Relaxed structures: In0.8125Al0.1875Sb/InSb on In0.875Ga0.125Sb(001)

Each layer is strained to the substrate's lattice, and an alloy is one quasirandom cell.

A superlattice of the two layers (Al5In43Sb48), relaxed in r2SCAN:
96
Lattice="9.157 0 0 0 9.157 0 0 0 39.0259" pbc="T T T"
Al 4.599 4.597 0.79
In 9.134 4.595 0.798
In 4.6 9.141 0.795
In 9.131 9.139 0.836
Sb 2.378 4.582 2.301
Sb 2.307 -0.001 2.418
Sb 6.777 4.667 2.387
Sb 6.844 9.067 2.504
In 2.328 2.327 3.997
In 6.832 2.322 3.997
In 2.323 6.832 4.003
Al 6.832 6.832 4.006
Sb 9.071 6.853 5.508
Sb 0.002 2.298 5.582
Sb 4.663 6.779 5.614
Sb 4.58 2.377 5.69
Al 4.593 4.595 7.198
In 9.145 4.595 7.197
In 4.591 9.139 7.198
In 9.143 9.136 7.195
Sb 2.379 4.589 8.729
Sb 6.78 4.578 8.751
Sb 2.298 9.15 8.832
Sb 6.858 0.001 8.855
In 2.326 2.326 10.441
In 6.835 2.325 10.446
In 2.326 6.834 10.436
In 6.833 6.833 10.441
Sb 9.15 2.307 12.045
Sb 0.001 6.85 12.021
Sb 4.579 6.78 12.135
Sb 4.59 2.38 12.157
Al 4.595 4.594 13.695
In 9.139 4.592 13.692
In 4.596 9.146 13.689
In 9.136 9.143 13.659
Sb 2.376 4.582 15.207
Sb 2.28 0.001 15.279
Sb 6.781 4.664 15.283
Sb 6.873 9.071 15.354
In 2.305 2.312 16.879
In 6.853 2.308 16.873
In 2.303 6.848 16.884
Al 6.854 6.849 16.874
Sb 9.067 6.847 18.413
Sb 4.669 6.867 18.445
Sb -0.001 2.307 18.495
Sb 4.581 2.291 18.53
In 4.595 4.603 20.14
In 9.14 4.6 20.123
In 4.595 9.135 20.128
In 9.141 9.134 20.089
Sb 2.279 9.136 21.739
Sb 2.284 4.598 21.755
Sb 6.872 4.582 21.792
Sb 6.878 9.153 21.776
In 2.286 2.285 23.382
In 6.871 2.285 23.42
In 2.285 6.872 23.419
In 6.872 6.872 23.429
Sb 4.569 2.286 25.047
Sb 0.009 2.288 25.054
Sb 0.002 6.87 25.07
Sb 4.576 6.87 25.062
In 0.003 0.003 26.708
In 4.575 0.003 26.704
In 0.003 4.575 26.706
In 4.575 4.575 26.702
Sb 6.867 0.001 28.348
Sb 6.868 4.577 28.349
Sb 2.29 0.001 28.352
Sb 2.289 4.578 28.353
In 2.288 2.287 29.997
In 6.869 2.287 29.997
In 2.288 6.869 29.998
In 6.869 6.869 29.997
Sb 0.001 2.281 31.646
Sb 4.577 2.288 31.637
Sb 4.577 6.869 31.642
Sb 0.002 6.875 31.651
In 0.003 0.003 33.313
In 4.575 0.003 33.287
In 0.003 4.575 33.283
In 4.575 4.575 33.281
Sb 6.852 0.003 34.945
Sb 2.289 4.568 34.932
Sb 6.867 4.574 34.917
Sb 2.305 0.01 34.96
In 2.309 2.301 36.618
In 6.849 2.301 36.582
In 2.308 6.855 36.577
In 6.849 6.855 36.568
Sb 9.138 2.279 38.222
Sb 9.153 6.877 38.183
Sb 4.599 2.378 38.291
Sb 4.582 6.779 38.251
